Relaxed structures: GaN/In0.1875Al0.4375Ga0.375N on GaN(0001)

Each layer is strained to the substrate's lattice, and an alloy is one quasirandom cell.

A superlattice of the two layers (Al9Ga34In5N48), relaxed in r2SCAN:
96
Lattice="6.364 0 0 -3.182 5.5114 0 0 0 31.2267" pbc="T T T"
N -1.602 4.59 0.575
N 1.572 4.565 0.594
N 3.152 1.826 0.667
N -0.011 1.825 0.842
Ga 1.591 0.886 1.341
Ga 4.737 0.883 1.307
Ga -0.02 3.691 1.318
Ga 3.17 3.674 1.273
N 3.172 3.67 3.234
N 1.588 0.898 3.279
N 4.749 0.898 3.258
N -0.016 3.681 3.264
Ga -0.017 1.828 3.869
Ga 3.172 1.833 3.893
Ga -1.607 4.58 3.91
Ga 1.582 4.582 3.899
N -0.009 1.832 5.827
N 3.176 1.835 5.842
N 1.587 4.585 5.845
N -1.6 4.584 5.853
Ga 1.582 0.917 6.471
Ga 4.768 0.914 6.472
Ga -0.005 3.664 6.475
Ga 3.174 3.667 6.487
N 1.589 0.92 8.421
N 4.773 0.918 8.422
N 0.001 3.671 8.425
N 3.18 3.672 8.433
Ga -0.001 1.835 9.062
Ga 3.182 1.833 9.063
Ga -1.59 4.594 9.054
Ga 1.589 4.594 9.063
N 0.003 1.839 11.013
N 3.188 1.837 11.013
N -1.584 4.598 11
N 1.594 4.599 11.013
Ga 1.595 0.918 11.646
Ga 0.001 3.679 11.642
Ga 3.191 3.68 11.632
Ga 4.78 0.923 11.661
N 1.598 0.918 13.594
N 4.784 0.927 13.623
N 0.002 3.684 13.588
N 3.199 3.687 13.573
Ga 0.024 1.857 14.238
Ga 3.177 1.861 14.218
Ga -1.586 4.595 14.244
Ga 1.605 4.579 14.217
N 3.101 1.916 16.148
N 1.61 4.486 16.145
N 0.104 1.906 16.182
N -1.588 4.591 16.206
Ga 1.619 0.925 16.83
In 4.77 0.918 16.875
Ga 0.02 3.702 16.856
Ga 3.183 3.683 16.884
N 1.703 0.832 18.768
N 0.021 3.828 18.822
N 3.186 3.721 18.889
N 4.696 0.834 18.975
Ga 3.173 1.835 19.524
In 0.05 1.855 19.535
Al -1.567 4.61 19.455
Al 1.591 4.592 19.532
N 1.59 4.627 21.448
N -1.582 4.652 21.365
N 3.168 1.794 21.485
N 0.017 1.792 21.644
Ga 3.212 3.678 22.043
Al 1.606 0.901 22.126
Al 4.763 0.929 22.097
Ga -0.025 3.691 22.092
N 1.602 0.901 24.031
N 4.764 1.055 23.982
N -0.133 3.623 24.014
N 3.325 3.611 23.973
Al 0.002 1.847 24.596
Al 3.181 1.853 24.605
Al -1.593 4.587 24.652
In 1.606 4.579 24.66
N 0.091 1.902 26.503
N 3.087 1.915 26.489
N -1.604 4.587 26.562
N 1.599 4.492 26.746
Ga 1.602 0.924 27.204
In 4.759 0.967 27.306
Ga -0.02 3.679 27.279
Ga 3.196 3.662 27.315
N 1.685 0.817 29.167
N -0.015 3.8 29.238
N 3.185 3.699 29.305
N 4.679 0.829 29.4
Ga 3.156 1.826 29.941
Al -1.586 4.592 29.88
Al 1.572 4.569 29.909
In 0.036 1.838 29.968
